Relaxed point defects in Sr2YTaO6 (I4/m)

Each is one defect in a periodic cell, named by the atoms that it adds and removes. Nearby atoms may have rearranged, and its site needn't be the most stable one. Unless it was free, the lattice is the bulk crystal's, which may come from another functional.

Co in place of one Y atom (CoO36Sr12Ta6Y5, charge +1, atomic moments summing to 2.9 μB), loosely relaxed in r2SCAN:
60
Lattice="2.8983 -8.6948 -4.2051 8.6948 -2.8983 4.2051 -2.8983 -8.6948 4.2051" pbc="T T T"
Co 2.899 -8.694 -4.205
Sr 2.851 -11.406 -2.163
Sr 5.527 -8.639 -2.239
O 2.945 -8.819 -1.977
O 7.531 -12.915 -0.374
O 1.771 -12.895 -0.302
Y 5.798 -11.551 -0.057
O 1.919 -6.945 -0.139
Ta 2.885 -14.496 0.002
O 4.52 -13.413 -0.04
Ta 2.884 -8.664 0.033
O 4.641 -7.683 -0.01
Y 0.026 -5.8 0.009
Y 5.797 -5.796 0.001
O 1.27 -15.791 0.061
O 1.209 -9.732 0.108
O 1.142 -3.87 0.131
Ta 2.897 -3.002 0.062
O 10.21 -10.513 0.154
O 3.954 -10.341 0.228
O 7.275 -9.91 0.194
O 3.952 -4.516 0.369
Sr -0.059 -14.619 1.939
O 8.795 -8.509 1.936
O 2.637 -2.478 1.944
Sr 5.856 -14.376 1.994
O 2.609 -14.233 1.986
O 8.577 -14.135 1.958
Sr 8.758 -11.581 2.042
O 2.819 -8.455 2.025
Sr 2.891 -11.598 2.104
Sr 5.805 -8.687 2.102
O 5.877 -11.832 2.181
Sr -0.062 -8.705 2.165
O 0.119 -6.15 2.248
O 6.086 -6.054 2.22
Sr 2.84 -5.911 2.213
O 6.059 -17.808 2.261
O -0.099 -11.776 2.27
Sr 8.755 -5.667 2.267
O 4.744 -15.77 3.837
O 1.421 -10.376 4.012
O 4.741 -9.945 3.978
Ta 5.799 -17.284 4.144
O 7.554 -16.416 4.075
O 7.487 -10.554 4.098
O -1.513 -9.773 4.052
O 7.425 -4.495 4.146
Y 8.67 -14.486 4.197
O 4.055 -12.603 4.216
Ta 5.812 -11.622 4.174
O 4.176 -6.873 4.247
Ta 5.811 -5.79 4.203
O 6.776 -13.341 4.345
Y 2.898 -8.735 4.263
O 6.924 -7.391 4.508
O 1.164 -7.371 4.58
O 5.751 -11.467 6.183
Sr 3.169 -11.647 6.445
Sr 5.845 -8.88 6.369

Co in place of one Y atom (CoO36Sr12Ta6Y5, charge +3, atomic moments summing to 2.8 μB), loosely relaxed in r2SCAN:
60
Lattice="2.8983 -8.6948 -4.2051 8.6948 -2.8983 4.2051 -2.8983 -8.6948 4.2051" pbc="T T T"
Sr 2.888 -11.408 -2.178
Sr 5.608 -8.674 -2.218
Sr 2.859 -5.961 -2.213
O 2.872 -8.74 -2.133
O 4.597 -13.49 -0.161
Y 5.819 -11.532 -0.073
O 4.631 -7.68 -0.088
Ta 2.987 -14.482 -0.034
O 7.666 -12.757 -0.041
O 10.174 -10.5 0.025
O 3.914 -10.394 -0.003
O 1.91 -6.989 -0.003
Y 5.793 -5.793 0.003
O 3.865 -4.612 -0.009
Ta 2.895 -3.003 -0.015
O 1.137 -15.909 0.075
O 1.789 -12.934 0.054
O 1.24 -9.715 0.103
Ta 2.913 -8.682 0.072
O 1.136 -3.885 0.088
O 7.136 -9.784 0.15
O 2.787 -2.634 1.917
O 2.949 -14.503 1.969
O 8.906 -14.248 1.959
O 8.932 -8.819 1.959
O 3.078 -8.585 2.006
Sr 5.728 -14.39 2.117
Sr 2.893 -11.59 2.078
Sr 8.836 -11.584 2.051
Sr 5.795 -8.701 2.119
Sr 2.946 -5.9 2.085
O 5.613 -11.696 2.198
O -0.242 -11.47 2.243
Sr -0.133 -8.704 2.154
O -0.194 -6.038 2.243
O 5.753 -5.767 2.243
Sr 5.99 -2.92 2.227
O 5.91 -17.657 2.288
O 1.557 -10.503 4.048
O 7.554 -16.397 4.116
Ta 5.784 -11.604 4.127
O 7.459 -10.577 4.106
O 6.902 -7.354 4.147
O 7.576 -4.366 4.134
Ta 5.797 -17.282 4.219
O 4.823 -15.677 4.213
Y 8.69 -14.479 4.206
O 6.781 -13.3 4.202
O 4.787 -9.891 4.214
O -1.463 -9.78 4.185
Co -2.893 -8.695 4.204
Y 8.696 -8.705 4.201
Ta 5.699 -5.811 4.241
O 4.067 -12.603 4.301
Y 2.877 -8.76 4.277
O 1.04 -7.524 4.26
O 4.09 -6.794 4.368
O 5.832 -11.546 6.348
Sr 5.834 -14.325 6.414
Sr 5.809 -8.885 6.393

Co in place of one Y atom (CoO36Sr12Ta6Y5, charge -1, atomic moments summing to 1 μB), loosely relaxed in r2SCAN:
60
Lattice="2.8983 -8.6948 -4.2051 8.6948 -2.8983 4.2051 -2.8983 -8.6948 4.2051" pbc="T T T"
Co 2.899 -8.694 -4.204
Sr 5.47 -8.678 -2.285
Sr 2.856 -11.445 -2.238
O 2.898 -8.93 -1.917
O 1.751 -12.925 -0.373
O 7.552 -12.894 -0.382
O 1.875 -6.975 -0.214
O 4.523 -13.44 -0.087
O 4.607 -7.655 -0.069
Ta 2.875 -14.516 0.003
Y 0 -11.575 -0.001
Y 5.783 -11.585 -0.031
Ta 2.875 -8.672 0.046
Y 0.002 -5.812 0.002
Y 5.798 -5.795 0.002
Ta 2.858 -2.899 0.033
O 1.287 -15.783 0.091
O 10.014 -10.316 0.221
O 7.194 -9.895 0.23
O 1.215 -9.737 0.226
O 1.192 -3.971 0.158
O 3.988 -10.309 0.347
O 3.983 -4.465 0.358
Sr -0.066 -14.579 1.936
O 2.644 -14.18 1.978
O 8.603 -14.096 1.969
Sr 8.831 -11.581 2.007
Sr 5.807 -8.682 2.023
O 8.725 -8.387 1.966
O 2.841 -8.33 2.027
O 2.665 -2.514 1.983
Sr 5.848 -14.466 2.054
O 6.032 -17.772 2.223
O 5.852 -11.957 2.179
O -0.03 -11.897 2.241
Sr 2.892 -11.603 2.184
Sr -0.134 -8.705 2.199
O 0.092 -6.191 2.237
O 6.053 -6.107 2.228
Sr 2.848 -5.82 2.152
Sr 8.76 -5.706 2.269
O 4.712 -15.822 3.847
O 4.707 -9.978 3.857
O 7.503 -16.314 4.048
O 7.479 -10.547 3.977
O 1.503 -10.391 3.977
O -1.319 -9.97 3.984
O 7.409 -4.503 4.117
Ta 5.838 -17.386 4.174
Ta 5.821 -11.615 4.16
Y 2.912 -8.701 4.237
Ta 5.821 -5.77 4.203
O 4.089 -12.631 4.277
O 4.173 -6.846 4.292
O 6.822 -13.31 4.42
O 1.143 -7.392 4.589
O 6.944 -7.361 4.579
O 5.798 -11.354 6.123
Sr 5.843 -8.84 6.446
Sr 3.225 -11.611 6.491

Co in place of one Y atom (CoO36Sr12Ta6Y5, charge -2), loosely relaxed in r2SCAN:
60
Lattice="2.8983 -8.6948 -4.2051 8.6948 -2.8983 4.2051 -2.8983 -8.6948 4.2051" pbc="T T T"
Co 2.899 -8.698 -4.194
Sr 2.81 -11.579 -2.311
Sr 5.309 -8.729 -2.313
Sr 2.851 -5.831 -2.151
O 2.697 -9.28 -1.64
O 7.585 -12.879 -0.393
O 1.696 -12.969 -0.349
O 4.485 -7.553 -0.26
O 4.475 -13.426 -0.23
O 1.761 -7.102 -0.212
Ta 2.874 -14.535 0.03
Y 5.8 -11.608 -0.016
Y 0.052 -11.508 0.043
Y 5.794 -5.796 0.014
Ta 2.82 -2.887 0.024
O 1.297 -15.821 0.161
O 10.116 -10.244 0.2
Ta 2.867 -8.708 0.168
O 1.261 -4.124 0.229
O 7.288 -9.959 0.294
O 4.017 -4.435 0.277
O 4.025 -16.09 0.437
O 4.194 -10.172 0.538
O 1.36 -9.862 0.741
Sr 8.954 -11.572 1.899
O 2.734 -14.109 1.984
O 8.708 -14.06 1.999
Sr 5.76 -8.726 2.005
O 8.867 -8.34 1.973
O 2.66 -2.55 1.996
Sr 5.852 -14.567 2.146
O 5.669 -12.159 2.126
O 3.039 -8.132 2.101
Sr 2.808 -5.726 2.057
O 6.043 -17.734 2.235
Sr 2.929 -11.557 2.219
O -0.003 -6.232 2.233
O 5.971 -6.173 2.248
Sr 8.74 -5.764 2.178
O -0.167 -11.948 2.259
Sr -0.282 -8.72 2.315
O 7.338 -10.426 3.491
O 4.502 -10.117 3.683
O 1.407 -10.325 3.938
O 7.438 -16.166 4.012
O 4.678 -15.852 3.953
O -1.423 -10.045 4.029
Ta 5.826 -11.578 4.058
O 7.405 -4.469 4.069
Ta 5.876 -17.397 4.207
Y 8.639 -8.778 4.183
Y 2.898 -8.679 4.242
Ta 5.822 -5.755 4.201
O 6.945 -13.171 4.466
O 4.214 -12.737 4.483
O 4.222 -6.859 4.458
O 7.002 -7.32 4.582
O 5.988 -10.993 5.864
Sr 3.395 -11.557 6.542
Sr 5.884 -8.698 6.54

One interstitial F atom (FO36Sr12Ta6Y6, charge +1), loosely relaxed in r2SCAN:
61
Lattice="2.8983 -8.6948 -4.2051 8.6948 -2.8983 4.2051 -2.8983 -8.6948 4.2051" pbc="T T T"
Sr 2.862 -5.777 -2.1
Sr 2.945 -11.634 -1.933
O 2.73 -9.019 -1.949
O 4.391 -13.32 -0.439
O 4.577 -7.677 -0.274
O 1.833 -7.067 -0.091
Ta 2.905 -14.529 0.002
O 8.017 -12.487 -0.013
Y 0.02 -11.624 0.011
Y 5.822 -11.613 0.015
Ta 8.685 -8.759 0.006
Ta 2.93 -8.725 0.033
Y 5.795 -5.852 0.019
Y 0.007 -5.823 0.013
O 3.973 -4.613 -0.003
Ta 2.893 -2.934 0.003
Y 0.024 -0.059 0.031
O 7.021 -13.58 0.067
O 1.786 -12.887 0.058
O 3.983 -10.404 0.137
O 9.764 -10.422 0.052
O 1.259 -15.626 0.296
O 1.261 -9.783 0.319
O 7.001 -9.744 0.272
O 1.291 -4.033 0.383
O 3.196 -14.34 1.983
O 8.947 -14.261 1.967
O 8.916 -8.524 1.995
O 3.152 -8.392 2.004
Sr 2.868 -5.773 1.984
O 3.179 -2.715 1.989
Sr 2.953 -17.434 2.076
Sr 2.971 -11.745 2.081
Sr -0.076 -8.673 2.125
Sr 5.742 -8.709 2.113
O 5.558 -17.659 2.221
O -0.262 -11.859 2.239
O 5.614 -11.876 2.229
Sr 8.852 -11.594 2.236
O -0.275 -6.086 2.225
Sr 5.792 -14.525 2.253
O 5.531 -6.067 2.306
O 7.425 -16.336 3.914
O 1.704 -10.612 3.915
O 7.621 -4.916 3.931
O 7.462 -10.564 3.99
O 4.747 -15.749 4.217
O 6.877 -13.308 4.237
Ta 5.808 -11.634 4.201
O 4.72 -9.984 4.169
O -0.99 -9.925 4.183
Y 2.852 -8.799 4.166
O 1.129 -7.462 4.217
Ta 6.001 -5.835 4.218
O 6.802 -7.56 4.25
O 4.17 -12.741 4.468
F 4.29 -7.221 4.839
Sr 5.897 -14.583 6.177
Sr 2.904 -11.497 6.185
O 5.98 -11.443 6.205
Sr 5.822 -8.828 6.322

One interstitial F atom (FO36Sr12Ta6Y6, atomic moments summing to 0.9 μB), relaxed in r2SCAN:
61
Lattice="2.8983 -8.6948 -4.2051 8.6948 -2.8983 4.2051 -2.8983 -8.6948 4.2051" pbc="T T T"
Y 2.883 -8.719 -4.166
Sr 2.874 -11.527 -2.061
Sr 5.817 -8.703 -1.973
O 3.085 -8.938 -1.937
O 1.842 -12.833 -0.181
O 1.837 -7.021 -0.247
O 7.618 -12.886 -0.148
O 1.204 -15.569 0.001
Ta 2.881 -14.51 0.028
O 4.574 -13.465 0.018
Y 5.787 -11.604 0.03
Ta 8.682 -8.738 -0.009
Y 5.759 -5.824 0.035
Ta 2.906 -2.868 0.033
O 7.021 -9.795 0.124
O 1.186 -9.737 0.081
Ta 2.885 -8.707 0.056
O 4.58 -7.68 0.07
O 1.264 -3.989 0.172
O 3.92 -10.387 0.299
O 9.819 -10.315 0.43
O 4.043 -4.473 0.382
Sr -0.052 -14.518 1.997
O 2.678 -14.304 2.017
O 8.806 -14.129 2.018
O 2.614 -8.477 2.021
O 8.537 -8.393 2.01
Sr 2.681 -5.766 1.986
Sr 5.758 -2.993 2.016
O 2.778 -2.577 2.012
Sr 2.779 -11.645 2.122
Sr 5.882 -8.706 2.103
Sr 0.057 -8.644 2.117
Sr 8.645 -11.619 2.192
Sr 8.818 -5.818 2.212
O 6.301 -5.737 2.213
O 5.886 -17.871 2.274
Sr 5.626 -14.267 2.271
O 0.106 -11.917 2.253
O 6 -11.743 2.25
O 0.139 -6.054 2.257
O 4.618 -6.796 3.006
O 4.647 -15.829 3.87
O -1.099 -9.972 3.883
O 4.75 -9.889 4.007
O 7.441 -16.336 4.131
O 4.118 -12.664 4.062
O 1.674 -10.486 4.13
Y 8.68 -14.497 4.196
Ta 5.771 -11.571 4.241
Y 2.922 -8.657 4.23
Y 8.663 -8.69 4.217
O 7.547 -4.8 4.208
O 7.472 -10.555 4.271
Ta 5.86 -5.786 4.263
O 6.824 -13.269 4.447
O 1.084 -7.453 4.531
O 6.829 -7.491 4.522
F 4.174 -7.051 5.3
O 5.521 -11.422 6.207
Sr 5.731 -8.793 6.361

One interstitial Au atom (AuO36Sr12Ta6Y6, charge +1), loosely relaxed in r2SCAN:
61
Lattice="2.8983 -8.6948 -4.2051 8.6948 -2.8983 4.2051 -2.8983 -8.6948 4.2051" pbc="T T T"
Sr 2.814 -11.674 -2.248
Sr 5.626 -8.813 -2.233
O 2.929 -9.124 -1.996
O 1.707 -12.938 -0.337
O 7.711 -12.686 -0.305
O 7.062 -9.793 -0.335
O 4.484 -7.546 -0.301
O 1.826 -7.041 -0.311
O 1.27 -4.054 -0.202
Ta 2.841 -8.709 -0.056
O 4.577 -13.427 -0.031
Y 5.779 -11.62 -0.05
Ta 8.684 -8.685 0.011
Ta 2.888 -2.89 0.008
Ta 2.936 -14.462 0.076
Y -0.002 -11.55 0.069
O 9.81 -10.309 0.148
O 1.197 -9.741 0.052
O 1.294 -15.625 0.325
O 3.968 -4.527 0.286
O 4.068 -10.234 0.356
Sr 5.75 -8.678 1.446
O 8.452 -14.224 1.986
O 2.847 -14.044 2.015
O 8.272 -8.723 1.971
O 2.727 -8.407 1.963
O 2.492 -2.787 1.963
Sr 5.766 -14.466 2.141
Sr 8.709 -11.602 2.083
Sr 0.073 -8.664 2.144
Sr 8.535 -5.992 2.134
Sr 2.8 -5.808 2.077
O 6.017 -11.849 2.24
O 6.196 -17.343 2.254
Sr 0.147 -14.355 2.252
O 0.389 -11.686 2.261
Sr 2.964 -11.495 2.267
O 5.854 -6.18 2.251
O 0.152 -6.067 2.26
Sr 8.718 -17.395 2.787
O 4.503 -10.147 3.809
O -1.089 -9.949 3.939
O 4.664 -15.753 4.075
O 7.415 -4.707 4.063
Y 2.886 -14.421 4.226
Ta 5.899 -11.697 4.245
O 7.644 -10.776 4.219
Y 8.7 -8.795 4.195
Au 5.788 -8.687 4.217
Y 2.875 -8.576 4.232
O 3.925 -6.592 4.205
Ta 5.674 -5.677 4.183
Y 8.686 -2.952 4.204
O 4.16 -12.668 4.372
O 1.61 -10.422 4.426
O 6.764 -13.38 4.53
O 1.055 -7.434 4.538
O 7.408 -16.271 4.56
O 7.071 -7.225 4.622
O 5.722 -11.197 6.18
Sr 3.041 -11.381 6.294
